Relaxed point defects in Al2GeTe (P-4m2)

Each is one defect in a periodic cell, named by the atoms that it adds and removes. Nearby atoms may have rearranged, and its site needn't be the most stable one. Unless it was free, the lattice is the bulk crystal's, which may come from another functional.

One interstitial Ge atom (Al24Ge13Te12, charge -2), relaxed in r2SCAN:
49
Lattice="-4.2257 -8.4514 -5.986 4.2257 -8.4514 5.986 -8.4514 4.2257 5.986" pbc="T T T"
Te -6.318 -6.423 -3.11
Te -2.993 -5.766 -2.038
Al -2.021 -8.401 -1.491
Al -6.269 -8.449 -1.266
Al -6.211 -4.323 -1.343
Al -2.051 -12.856 -1.243
Al -2.029 -3.735 -0.898
Ge -4.106 -8.515 -0.079
Ge -8.307 -4.289 -0.097
Ge -8.376 -8.467 0.006
Ge -0.037 -0.121 -0.045
Ge -4.292 -4.025 0.219
Al -4.118 -6.331 1.091
Al -4.22 -10.602 1.213
Al -0.002 -10.643 1.162
Al 0.052 -6.41 1.211
Al -8.355 -2.142 1.191
Al 0.287 -14.967 1.259
Al -8.38 -6.355 1.259
Al 0.159 -2.125 1.365
Al -4.281 -1.959 1.426
Ge -10.257 -3.161 2.228
Te -2.087 -10.623 2.947
Te -2.059 -6.365 2.932
Te -6.3 -10.61 3.003
Te -6.24 -6.349 2.958
Te -2.056 -2.115 3.004
Te -10.421 -6.558 3.08
Te -6.365 -2.049 3.089
Al 2.097 -8.551 4.69
Al -6.322 -8.462 4.709
Al -2.109 -8.487 4.675
Al -2.064 -4.257 4.687
Al -6.303 -4.248 4.716
Al -6.301 -12.728 4.798
Al -6.295 0.044 4.786
Ge -4.195 -8.466 5.948
Ge -8.441 -4.281 5.925
Ge -8.399 -8.598 6.016
Ge -0.015 -8.452 5.95
Ge 0.032 -4.275 5.97
Ge -4.171 -4.246 5.957
Ge -8.326 0.014 6.121
Al -4.193 -6.361 7.209
Al -0.018 -6.369 7.229
Al -4.172 -2.139 7.228
Te -6.346 -6.314 8.907
Te -2.109 -6.359 8.974
Te -6.294 -2.215 8.966

One interstitial Ge atom (Al24Ge13Te12, charge -4), loosely relaxed in r2SCAN:
49
Lattice="-4.2257 -8.4514 -5.986 4.2257 -8.4514 5.986 -8.4514 4.2257 5.986" pbc="T T T"
Te -6.18 -6.457 -3.131
Te -2.066 -5.76 -2.45
Te -2.02 -11.074 -2.435
Al -6.129 -4.258 -1.585
Al -2.129 -8.383 -1.519
Al -6.432 -8.427 -1.244
Al -2.165 -13.112 -0.929
Al -2.098 -3.748 -0.881
Ge -8.195 -4.261 -0.45
Ge -4.221 -8.435 -0.12
Ge -0.089 -8.422 -0.085
Ge -8.571 -8.345 0.033
Ge -4.317 -4.109 0.094
Ge 0.043 -12.909 0.166
Ge 0.06 -3.997 0.269
Al -0.019 -10.596 1.079
Al -8.71 -2.384 1.116
Al -4.268 -10.544 1.168
Al -4.297 -6.331 1.167
Al -0.053 -6.293 1.195
Al -8.749 -6.084 1.163
Al 0.59 -15.04 1.38
Al -4.355 -2.059 1.378
Al 0.633 -1.855 1.416
Ge -10.264 -4.178 1.975
Te -6.407 -10.569 2.926
Te -2.093 -10.492 2.85
Te 2.016 -10.489 2.947
Te -6.46 -6.311 2.888
Te 2.021 -6.437 2.995
Te -2.199 -6.348 2.977
Te -6.528 -2.088 2.971
Te -2.109 -2.089 3.004
Al -6.472 -8.439 4.646
Al 1.97 -8.495 4.691
Al -6.423 -4.212 4.656
Al -2.173 -4.211 4.701
Al -6.339 -12.709 4.795
Al -2.249 -8.483 4.759
Al -6.466 -0.023 4.766
Ge 4.097 -8.471 5.891
Ge -4.306 -4.233 5.947
Ge -4.396 -8.566 5.983
Ge -0.12 -8.465 6.001
Ge -0.139 -4.328 6.109
Al -4.325 -6.392 7.184
Al -4.32 -2.076 7.195
Al -0.076 -6.41 7.345
Te -2.241 -6.399 8.994

One interstitial Ge atom (Al24Ge13Te12, charge +1, atomic moments summing to 0.4 μB), relaxed in r2SCAN:
49
Lattice="-4.2257 -8.4514 -5.986 4.2257 -8.4514 5.986 -8.4514 4.2257 5.986" pbc="T T T"
Te -2.078 -10.553 -2.933
Te -6.428 -6.316 -2.93
Te -2.098 -6.315 -2.78
Al -2.066 -12.73 -1.271
Al -6.35 -8.458 -1.24
Al -2.088 -8.457 -1.155
Al -6.374 -4.159 -1.246
Al -2.125 -4.177 -1.14
Ge 0.007 -16.845 0.045
Ge -4.235 -8.438 -0.002
Ge -8.527 -4.204 -0.018
Ge -4.275 -4.198 0.032
Ge 0.006 -4.19 0.067
Al -4.199 -10.58 1.148
Al -8.517 -6.337 1.242
Al -4.218 -6.33 1.232
Al 0.072 -10.562 1.284
Al 0.015 -6.331 1.273
Al -4.204 -2.098 1.273
Al 0.057 -2.083 1.316
Al -8.406 -2.124 1.419
Al -0.06 -14.755 1.451
Te -6.344 -10.586 2.77
Te -2.108 -10.579 2.944
Te -6.359 -6.272 2.921
Te -2.116 -6.36 2.975
Te -6.284 -2.103 3.049
Te -2.092 -2.103 3.004
Al -6.391 -12.725 4.54
Al -6.328 -8.416 4.521
Al -2.091 -8.494 4.685
Al 2.114 -8.415 4.723
Al -2.083 -4.251 4.698
Al -6.331 -4.237 4.73
Al -6.371 0.017 4.745
Ge -4.235 -8.52 5.946
Ge -4.204 -4.273 5.941
Ge 0.039 -4.259 5.942
Ge -6.345 -10.572 5.981
Ge -8.385 -8.463 5.991
Ge 0.003 -8.463 5.98
Ge -8.408 -4.229 6.03
Ge -4.25 0.015 5.969
Al -4.262 -2.136 7.13
Al -4.283 -6.372 7.203
Al -0.013 -6.346 7.209
Te -2.155 -6.408 8.909
Te -6.305 -6.347 9.02
Te -6.297 -2.124 8.958

One interstitial Ge atom (Al24Ge13Te12, charge -1, atomic moments summing to 0.4 μB), loosely relaxed in r2SCAN:
49
Lattice="-4.2257 -8.4514 -5.986 4.2257 -8.4514 5.986 -8.4514 4.2257 5.986" pbc="T T T"
Te -6.381 -6.427 -3.097
Te -3.053 -5.796 -2.167
Al -2.06 -8.468 -1.493
Al -6.159 -4.337 -1.35
Al -6.274 -8.468 -1.262
Al -2.061 -12.853 -1.223
Al -2.023 -3.788 -0.988
Ge -4.12 -8.504 -0.063
Ge -8.256 -4.33 -0.123
Ge -8.387 -8.493 -0.01
Ge -12.544 -4.277 0.083
Ge -4.225 -4.079 0.202
Al -8.38 -2.174 1.09
Al -4.209 -10.598 1.221
Al 0 -10.57 1.194
Al -8.386 -6.387 1.24
Al -4.14 -6.353 1.166
Al 0.03 -6.386 1.218
Al 0.183 -14.777 1.318
Al 0.148 -2.145 1.384
Al -4.285 -1.999 1.416
Ge -10.276 -3.252 2.181
Te -6.301 -10.606 2.994
Te -2.078 -10.621 2.963
Te -6.26 -6.359 2.954
Te -2.058 -6.373 2.964
Te -6.418 -2.078 3.046
Te -2.065 -2.13 3.01
Te -10.432 -6.596 3.069
Al -6.298 -8.465 4.695
Al -2.062 -8.493 4.695
Al -2.071 -4.26 4.704
Al -6.315 -4.245 4.708
Al -6.227 -12.722 4.75
Al 2.189 -8.464 4.794
Al -6.297 0.013 4.759
Ge -4.18 -8.459 5.941
Ge -8.46 -4.242 5.906
Ge -8.385 -8.496 5.991
Ge 0.027 -8.458 5.989
Ge -4.189 -4.256 5.956
Ge 0.026 -4.27 5.983
Ge -8.339 0.021 6.082
Al -4.22 -6.363 7.217
Al -0.06 -6.359 7.239
Al -4.186 -2.153 7.227
Te -2.141 -6.365 8.98
Te -6.325 -6.243 8.959
Te -6.293 -2.204 8.982

One interstitial Ge atom (Al24Ge13Te12, charge -3, atomic moments summing to 0.5 μB), relaxed in r2SCAN:
49
Lattice="-4.2257 -8.4514 -5.986 4.2257 -8.4514 5.986 -8.4514 4.2257 5.986" pbc="T T T"
Te -6.222 -6.4 -3.085
Te -2.05 -5.796 -2.551
Te -2.029 -11.077 -2.533
Al -2.082 -8.422 -1.59
Al -6.14 -4.25 -1.446
Al -6.378 -8.435 -1.253
Al -2.168 -13.082 -0.957
Al -2.066 -3.797 -0.948
Ge -8.242 -4.235 -0.278
Ge -4.162 -8.438 -0.142
Ge -0.088 -8.442 -0.096
Ge 0.032 -12.838 0.122
Ge -4.245 -4.132 0.111
Ge 0.082 -4.078 0.199
Al -0.041 -10.578 1.13
Al -4.25 -10.531 1.176
Al -4.253 -6.352 1.176
Al -0.049 -6.329 1.202
Al -8.778 -6.213 1.189
Al -8.781 -2.246 1.18
Al 0.504 -14.95 1.329
Al -4.323 -2.069 1.384
Al 0.542 -1.946 1.353
Ge -10.36 -4.209 1.815
Te -6.392 -10.557 2.942
Te -2.111 -10.524 2.913
Te -6.442 -6.317 2.873
Te 2.012 -10.467 2.972
Te -2.174 -6.362 2.992
Te 2.028 -6.437 2.996
Te -6.507 -2.105 2.963
Te -2.085 -2.1 2.997
Al -6.463 -8.413 4.634
Al 1.922 -8.467 4.726
Al -6.408 -4.229 4.662
Al -2.16 -4.215 4.705
Al -6.417 -0.045 4.733
Al -6.365 -12.677 4.829
Al -2.252 -8.479 4.773
Ge 4.06 -8.46 5.918
Ge -4.291 -4.229 5.946
Ge -4.403 -8.507 5.98
Ge -0.148 -8.454 6.043
Ge -4.302 0.056 5.981
Ge -0.127 -4.306 6.108
Al -4.319 -6.359 7.21
Al -4.302 -2.092 7.205
Al -0.087 -6.382 7.363
Te -2.236 -6.374 9.023

One interstitial Al atom (Al25Ge12Te12, charge +3), relaxed in r2SCAN:
49
Lattice="-4.2257 -8.4514 -5.986 4.2257 -8.4514 5.986 -8.4514 4.2257 5.986" pbc="T T T"
Te -2.105 -10.537 -2.971
Te -6.354 -6.323 -2.975
Te -2.098 -6.313 -2.96
Al -6.341 -8.447 -1.256
Al -6.256 -4.186 -1.306
Al -2.111 -12.791 -1.133
Al -2.108 -8.425 -1.117
Al -2.148 -4.076 -1.136
Ge -8.49 -4.217 -0.066
Ge -4.254 -12.642 -0.002
Ge -4.258 -8.426 0.023
Ge -4.257 -4.216 0.087
Al -4.211 -10.543 1.241
Al -8.415 -6.409 1.227
Al -8.403 -2.02 1.227
Al -0.042 -14.704 1.265
Al -0.004 -10.54 1.285
Al -4.223 -6.344 1.294
Al -0.01 -6.336 1.29
Al -10.56 -4.203 1.289
Al -0.052 -2.169 1.26
Al -4.228 -2.081 1.285
Te -6.357 -10.51 2.927
Te -2.123 -10.542 3.003
Te -6.358 -6.313 2.98
Te -2.105 -6.322 2.999
Te -6.353 -2.117 2.983
Te -2.11 -2.087 2.994
Al -6.355 -12.659 4.477
Al -6.323 -8.437 4.682
Al -2.072 -8.422 4.718
Al 2.031 -8.439 4.669
Al -6.346 -4.218 4.722
Al -2.121 -4.217 4.705
Al -6.363 0.016 4.676
Ge -8.429 -12.666 5.948
Ge -4.212 -8.413 5.923
Ge -4.232 -4.208 5.947
Ge -4.257 -0.018 5.921
Ge -8.403 -8.4 5.979
Ge 0.013 -8.434 6.032
Ge -8.416 -4.211 6.025
Ge -8.437 -0.024 5.979
Al -4.239 -6.314 7.182
Al 0.015 -6.299 7.218
Al -4.248 -2.111 7.19
Te -2.127 -6.358 8.909
Te -6.312 -6.327 8.985
Te -6.313 -2.1 8.99

One interstitial Al atom (Al25Ge12Te12, charge +1), relaxed in r2SCAN:
49
Lattice="-4.2257 -8.4514 -5.986 4.2257 -8.4514 5.986 -8.4514 4.2257 5.986" pbc="T T T"
Te -6.459 -6.328 -2.912
Te -2.104 -6.318 -2.939
Al -2.105 -12.693 -1.254
Al -6.337 -8.468 -1.227
Al -2.101 -8.459 -1.237
Al -6.36 -4.182 -1.227
Al -2.107 -4.184 -1.241
Ge 0.01 -16.853 0.018
Ge -8.44 -8.455 0.027
Ge -4.217 -8.449 0.008
Ge -8.517 -4.196 -0.015
Ge -4.227 -4.218 -0.002
Ge 0.001 -4.213 0.023
Al -4.205 -10.57 1.233
Al 0.016 -10.552 1.247
Al -8.482 -6.326 1.236
Al -4.198 -6.329 1.23
Al -0.011 -6.329 1.268
Al -4.154 -2.115 1.25
Al 0.033 -2.096 1.267
Al -0.162 -14.764 1.382
Al -8.307 -2.117 1.377
Te -6.356 -10.583 2.936
Te -6.338 -6.214 2.919
Te -2.103 -10.577 2.976
Te -10.54 -6.337 3.011
Te -2.121 -6.344 2.995
Te 2.105 -6.342 2.998
Te -6.222 -2.113 3.047
Te -2.069 -2.102 3.002
Al -6.379 -12.831 4.584
Al -6.346 -8.312 4.574
Al -2.1 -8.47 4.711
Al 2.112 -8.445 4.718
Al -2.093 -4.231 4.717
Al -6.319 -4.208 4.76
Al -6.332 -0.022 4.768
Ge -4.253 -8.51 5.946
Al -6.343 -10.572 5.978
Ge -8.415 -8.464 5.981
Ge 0.008 -8.471 5.976
Ge -8.44 -4.209 5.997
Ge -4.196 -4.243 5.989
Ge 0.008 -4.236 5.989
Al -4.267 -6.373 7.198
Al -0.024 -6.358 7.207
Al -4.265 -2.131 7.228
Te -2.152 -6.471 8.91
Te -6.326 -6.332 8.968

One interstitial Al atom (Al25Ge12Te12, charge +2, atomic moments summing to 0.4 μB), relaxed in r2SCAN:
49
Lattice="-4.2257 -8.4514 -5.986 4.2257 -8.4514 5.986 -8.4514 4.2257 5.986" pbc="T T T"
Te -2.088 -10.582 -2.953
Te -6.454 -6.319 -2.906
Te -2.098 -6.323 -2.929
Al -2.082 -12.735 -1.26
Al -6.335 -8.473 -1.231
Al -2.1 -8.482 -1.223
Al -2.131 -4.175 -1.221
Al -6.375 -4.146 -1.237
Ge -4.198 -12.686 -0.004
Ge -8.448 -8.44 0.008
Ge -4.221 -8.446 0.006
Ge -8.554 -4.161 -0.011
Ge -4.258 -4.219 0.011
Ge -0.018 -4.216 0.032
Al -4.182 -10.568 1.217
Al -8.523 -6.321 1.239
Al -4.2 -6.335 1.232
Al 0.065 -10.563 1.26
Al -0.022 -6.341 1.269
Al -4.162 -2.113 1.252
Al 0.048 -2.104 1.285
Al -0.161 -14.774 1.421
Al -8.301 -2.103 1.402
Te -6.35 -10.586 2.921
Te -6.353 -6.231 2.912
Te -2.086 -10.579 2.956
Te -2.128 -6.351 2.999
Te -6.236 -2.106 3.049
Te -2.072 -2.096 2.993
Al -6.333 -8.315 4.542
Al -6.396 -12.828 4.556
Al -2.091 -8.489 4.695
Al 2.11 -8.409 4.722
Al -2.074 -4.23 4.702
Al -6.32 -4.217 4.759
Al -6.354 -0.011 4.775
Ge -4.262 -8.52 5.942
Ge -8.425 -12.619 6.015
Al -6.345 -10.569 5.985
Ge -8.372 -8.5 5.992
Ge 0.005 -8.465 5.987
Ge -8.434 -4.225 5.998
Ge -4.183 -4.241 5.966
Al -4.287 -6.361 7.196
Al -0.016 -6.348 7.204
Al -4.271 -2.123 7.203
Te -2.154 -6.456 8.907
Te -6.312 -6.321 8.998
Te -6.341 -2.12 8.963

Al in place of one Te atom (Al25Ge12Te11, charge +1), relaxed in r2SCAN:
48
Lattice="-4.2257 -8.4514 -5.986 4.2257 -8.4514 5.986 -8.4514 4.2257 5.986" pbc="T T T"
Te -2.106 -10.492 -2.959
Te -6.202 -6.337 -3.044
Al -6.376 -8.433 -1.29
Al -6.306 -4.249 -1.299
Al -2.093 -12.673 -1.242
Al -2.135 -8.401 -1.125
Al -2.142 -4.327 -1.111
Ge -8.447 -4.287 -0.102
Ge -4.21 -12.667 -0.011
Ge -4.292 -8.418 0.019
Ge 0.025 -4.215 0.047
Ge -4.275 -4.198 0.07
Al 0.146 -14.797 1.131
Al -8.659 -2.171 1.097
Al -8.503 -6.35 1.218
Al -4.217 -10.568 1.25
Al 0.015 -10.553 1.294
Al -4.255 -6.318 1.291
Al 0.038 -6.315 1.313
Al -4.305 -2.082 1.303
Al -0.014 -2.103 1.31
Te -6.344 -10.564 2.964
Te -2.102 -10.561 2.987
Te 2.122 -10.649 3.024
Te -6.387 -6.312 2.961
Te -2.111 -6.34 3.003
Te -6.515 -2.115 2.971
Te -2.15 -2.118 3.007
Al -10.448 -2.028 3.056
Al -6.326 -12.73 4.64
Al -2.076 -8.452 4.728
Al 2.121 -8.484 4.748
Al -6.3 -8.42 4.651
Al -6.346 -4.207 4.692
Al -2.119 -4.236 4.736
Al -6.373 -0.01 4.692
Ge -8.377 -8.39 5.953
Ge -4.22 -8.45 5.951
Ge 0.021 -8.45 6.012
Ge -8.42 -4.187 6.009
Ge -4.243 -4.239 5.976
Ge -4.262 -0.012 5.958
Ge -8.398 4.175 5.961
Al -4.257 -6.357 7.227
Al 0.045 -6.325 7.23
Al -4.23 -2.121 7.214
Te -2.104 -6.372 8.921
Te -6.297 -2.122 9.011

Al in place of one Te atom (Al25Ge12Te11, charge +3), relaxed in r2SCAN:
48
Lattice="-4.2257 -8.4514 -5.986 4.2257 -8.4514 5.986 -8.4514 4.2257 5.986" pbc="T T T"
Te -6.404 -6.342 -3.051
Al -3.703 -6.331 -1.765
Al -6.426 -8.478 -1.335
Al -6.406 -4.207 -1.345
Al -2.04 -12.731 -1.231
Al -2.043 -8.656 -1.153
Al -2.039 -4.012 -1.15
Ge -4.261 -8.388 -0.071
Ge -4.255 -4.3 -0.056
Ge -8.456 -4.265 0.006
Ge -12.595 -4.195 0.058
Al -8.157 -2.107 1.033
Al -4.214 -10.598 1.215
Al 0.036 -10.551 1.246
Al -4.17 -2.081 1.218
Al 0.057 -2.114 1.234
Al -8.402 -6.362 1.259
Al 0.029 -6.338 1.28
Al 0.095 -14.786 1.379
Al -4.214 -6.352 1.353
Te -2.103 -10.536 2.937
Te -2.076 -2.146 2.937
Te -6.301 -10.538 2.956
Te -10.517 -6.367 2.992
Te -6.325 -6.362 3.007
Te -2.085 -6.345 2.986
Te -6.276 -2.143 2.966
Al -6.313 -12.636 4.696
Al -6.317 -8.486 4.733
Al -2.109 -8.46 4.707
Al -6.28 -4.246 4.704
Al -2.121 -4.225 4.703
Al -6.287 0.012 4.676
Al 2.191 -8.393 4.756
Ge 0.029 -8.456 5.915
Ge 0.022 -4.215 5.907
Ge -4.218 -8.408 5.99
Ge -8.378 -4.192 5.975
Ge -4.202 -4.231 5.987
Ge -8.375 -0.03 5.978
Ge -4.229 -0.01 5.998
Ge -8.383 -8.468 6.06
Al -0.116 -6.332 7.134
Al -4.201 -2.126 7.22
Al -4.195 -6.317 7.256
Te -6.31 -6.306 8.979
Te -2.107 -6.313 8.976
Te -6.285 -2.111 8.972

Al in place of one Te atom (Al25Ge12Te11, charge -1), relaxed in r2SCAN:
48
Lattice="-4.2257 -8.4514 -5.986 4.2257 -8.4514 5.986 -8.4514 4.2257 5.986" pbc="T T T"
Te -6.361 -6.363 -3.026
Te -2.119 -10.403 -2.931
Al -2.118 -12.629 -1.251
Al -6.336 -4.265 -1.269
Al -6.374 -8.422 -1.244
Al -2.023 -4.502 -1.155
Al -2.19 -8.19 -1.142
Ge -0.019 -12.726 0.004
Ge -8.464 -8.407 0.05
Ge -0.018 -8.436 0.029
Ge -4.21 -4.267 -0.014
Ge -8.422 -4.156 0.025
Ge -4.296 -8.46 0.069
Al -0.003 -10.609 1.24
Al -4.22 -2.134 1.235
Al 0.094 -14.878 1.327
Al -4.254 -10.594 1.276
Al -8.481 -6.267 1.277
Al -4.287 -6.34 1.296
Al 0.063 -6.339 1.297
Al 0.026 -2.083 1.275
Al -8.551 -2.024 1.335
Al -10.567 -2.123 2.855
Te 2.099 -10.737 2.991
Te -6.341 -10.564 3.028
Te -2.116 -10.586 2.982
Te 2.14 -6.351 3.035
Te -6.373 -6.307 3.041
Te -2.109 -6.317 2.975
Te -6.316 -2.098 2.978
Te -2.113 -2.104 3
Al 2.11 -8.555 4.691
Al -2.105 -8.445 4.687
Al -6.359 -4.173 4.743
Al -2.139 -4.218 4.732
Al -6.315 -0.002 4.725
Al -6.326 -12.691 4.766
Al -6.336 -8.439 4.767
Ge 4.192 -8.48 5.938
Ge -4.181 -8.425 5.949
Ge 0.002 -8.481 5.953
Ge -4.246 -4.199 6.012
Ge -0.017 -4.24 5.98
Ge -8.376 -0.001 6.06
Al -0.004 -6.37 7.222
Al -4.251 -6.337 7.235
Al -4.224 -2.083 7.264
Te -2.117 -6.337 8.972

Al in place of one Te atom (Al25Ge12Te11, charge +2, atomic moments summing to 0.3 μB), relaxed in r2SCAN:
48
Lattice="-4.2257 -8.4514 -5.986 4.2257 -8.4514 5.986 -8.4514 4.2257 5.986" pbc="T T T"
Ge -4.181 -8.395 -5.901
Te -6.536 -6.332 -3.071
Al -3.435 -6.337 -1.889
Al -6.423 -8.446 -1.367
Al -6.429 -4.225 -1.365
Al -2.047 -12.704 -1.216
Al -1.953 -8.528 -1.135
Al -1.95 -4.168 -1.14
Ge -4.248 -8.364 -0.141
Ge -4.255 -4.323 -0.129
Ge -8.43 -8.459 0.019
Ge -8.477 -4.26 0.009
Ge 0.043 -12.721 0.093
Al -8.177 -2.104 1.044
Al -4.214 -10.571 1.147
Al -4.177 -2.11 1.146
Al 0.054 -10.592 1.285
Al -8.42 -6.357 1.273
Al -4.246 -6.348 1.294
Al 0.078 -6.34 1.313
Al 0.079 -2.084 1.266
Al 0.02 -14.785 1.474
Te -6.289 -10.537 2.948
Te -2.135 -10.544 2.918
Te -2.107 -2.134 2.911
Te 2.142 -10.599 3.047
Te -6.33 -6.36 3.012
Te -10.502 -6.312 3.039
Te -2.105 -6.34 2.95
Te -6.273 -2.142 2.96
Al -6.352 -12.627 4.718
Al -6.348 -8.493 4.745
Al -2.132 -8.457 4.671
Al -6.272 -4.24 4.713
Al -2.126 -4.219 4.67
Al -6.267 0.011 4.689
Al 2.172 -8.421 4.773
Ge -0.013 -8.446 5.898
Ge -0.004 -4.224 5.888
Ge -4.231 -8.406 5.98
Ge -4.189 -4.232 5.987
Ge -8.316 -4.222 6.063
Ge -8.306 -0.011 6.055
Al -0.154 -6.33 7.154
Al -4.198 -2.125 7.227
Al -4.234 -6.319 7.265
Te -2.155 -6.312 8.987
Te -6.259 -2.112 9.008

Al in place of one Te atom (Al25Ge12Te11, charge -2, atomic moments summing to 0.4 μB), relaxed in r2SCAN:
48
Lattice="-4.2257 -8.4514 -5.986 4.2257 -8.4514 5.986 -8.4514 4.2257 5.986" pbc="T T T"
Te -2.112 -10.47 -2.956
Te -6.353 -6.356 -3.02
Al -2.113 -12.623 -1.268
Al -6.334 -4.266 -1.261
Al -6.337 -8.429 -1.247
Al -2.113 -8.224 -1.245
Al -2.097 -4.452 -1.249
Ge -0.036 -12.712 0.008
Ge -4.228 -8.451 0.029
Ge -0.002 -8.457 0.035
Ge -8.45 -8.445 0.024
Ge -8.421 -4.198 0.006
Ge -4.219 -4.215 0.009
Ge 0.009 -4.21 0.036
Al 0.016 -10.594 1.245
Al -4.246 -10.565 1.267
Al -8.473 -6.309 1.257
Al -4.262 -6.325 1.256
Al 0.042 -6.331 1.255
Al -4.248 -2.112 1.264
Al 0.031 -2.083 1.252
Al 0.142 -14.803 1.364
Al -8.606 -2.118 1.366
Al -10.571 -2.108 2.943
Te 2.1 -10.654 3.021
Te -6.34 -10.568 3.03
Te -2.114 -10.579 2.989
Te -6.352 -6.326 3.02
Te -2.106 -6.325 2.978
Te 2.128 -6.339 3.018
Te -6.331 -2.106 2.993
Te -2.106 -2.105 2.996
Al 2.114 -8.505 4.718
Al -2.128 -8.449 4.718
Al -6.351 -4.192 4.743
Al -2.124 -4.22 4.728
Al -6.343 -0.019 4.745
Al -6.341 -12.702 4.78
Al -6.35 -8.436 4.78
Ge -4.208 -8.483 5.994
Ge -0.008 -8.455 5.976
Ge 4.196 -8.428 5.988
Ge -4.232 -4.233 6.005
Ge -0.007 -4.227 5.986
Al -4.26 -6.367 7.24
Al -0.005 -6.346 7.247
Al -4.217 -2.113 7.256
Te -2.13 -6.348 8.981

Te in place of one Ge atom (Al48Ge23Te25, charge +2), relaxed in r2SCAN:
96
Lattice="0 8.4514 11.972 8.4514 -12.6771 0 8.4514 12.6771 0" pbc="T T T"
Ge 8.448 0.003 0.019
Ge 4.238 4.238 0
Ge 4.281 0.002 0.068
Ge 12.613 0.002 0.067
Al 8.453 -6.316 1.259
Al 4.251 -2.145 1.26
Al 8.452 -2.116 1.253
Al 12.653 -2.145 1.258
Al 4.255 2.146 1.263
Al 8.452 2.118 1.258
Al 12.649 2.146 1.261
Al 4.231 6.34 1.262
Al 8.452 6.32 1.26
Al 12.675 6.339 1.262
Al 8.452 -10.321 1.417
Al 8.453 10.326 1.415
Te 6.338 -6.341 2.986
Te 10.564 -6.34 2.987
Te 6.345 -2.113 2.996
Te 10.557 -2.113 2.996
Te 2.135 2.107 3.01
Te 6.347 2.118 3.002
Te 10.554 2.118 3.002
Te 14.765 2.111 3.008
Te 6.343 6.339 2.991
Te 10.559 6.338 2.99
Te 6.315 10.569 3.009
Te 10.586 10.566 3.01
Al 6.33 -4.23 4.714
Al 10.567 -4.229 4.714
Al 6.338 -0.001 4.725
Al 10.561 -0.001 4.724
Al 6.343 4.232 4.73
Al 10.554 4.231 4.729
Al 2.114 4.253 4.744
Al 14.783 4.253 4.744
Al 6.34 8.425 4.744
Al 10.555 8.423 4.744
Al 6.346 12.677 4.769
Al 10.553 12.674 4.771
Ge 8.448 -4.225 5.957
Ge 4.23 0.006 5.989
Ge 8.449 0.008 5.984
Ge 12.667 0.006 5.987
Ge 4.23 4.227 5.984
Ge 8.448 4.23 5.991
Ge 12.666 4.225 5.984
Ge 4.218 8.453 5.98
Ge 8.446 8.452 5.995
Ge 12.676 8.454 5.978
Ge 8.448 12.677 6.02
Ge 8.448 16.898 5.988
Al 8.453 -6.327 7.203
Al 8.453 -2.121 7.197
Al 4.227 2.119 7.24
Al 8.453 2.118 7.239
Al 12.678 2.118 7.24
Al 4.256 6.341 7.224
Al 8.452 6.338 7.241
Al 12.649 6.341 7.221
Al 4.257 10.564 7.223
Al 12.649 10.563 7.223
Al 8.453 10.555 7.254
Al 8.453 14.797 7.256
Te 6.34 -2.093 8.96
Te 10.564 -2.093 8.959
Te 6.337 2.119 8.973
Te 10.564 2.118 8.973
Te 2.113 6.318 8.962
Te 6.342 6.341 8.981
Te 10.56 6.34 8.98
Te 14.789 6.319 8.962
Te 6.339 10.561 8.984
Te 10.563 10.561 8.984
Te 6.334 14.789 8.977
Te 10.569 14.789 8.977
Al 2.367 8.451 10.555
Al 14.53 8.451 10.555
Al 6.305 0.022 10.708
Al 10.596 0.021 10.709
Al 6.346 4.227 10.706
Al 10.554 4.226 10.705
Al 6.361 8.449 10.702
Al 10.535 8.448 10.7
Al 6.345 12.676 10.709
Al 10.554 12.677 10.709
Al 6.304 16.883 10.711
Al 10.596 16.883 10.712
Ge 8.449 0.049 11.91
Ge 8.449 16.858 11.91
Te 8.448 -4.224 11.962
Ge 4.24 4.215 11.971
Ge 8.449 4.233 11.966
Ge 12.658 4.215 11.969
Ge 8.449 12.673 11.969
Ge 12.66 12.69 11.97
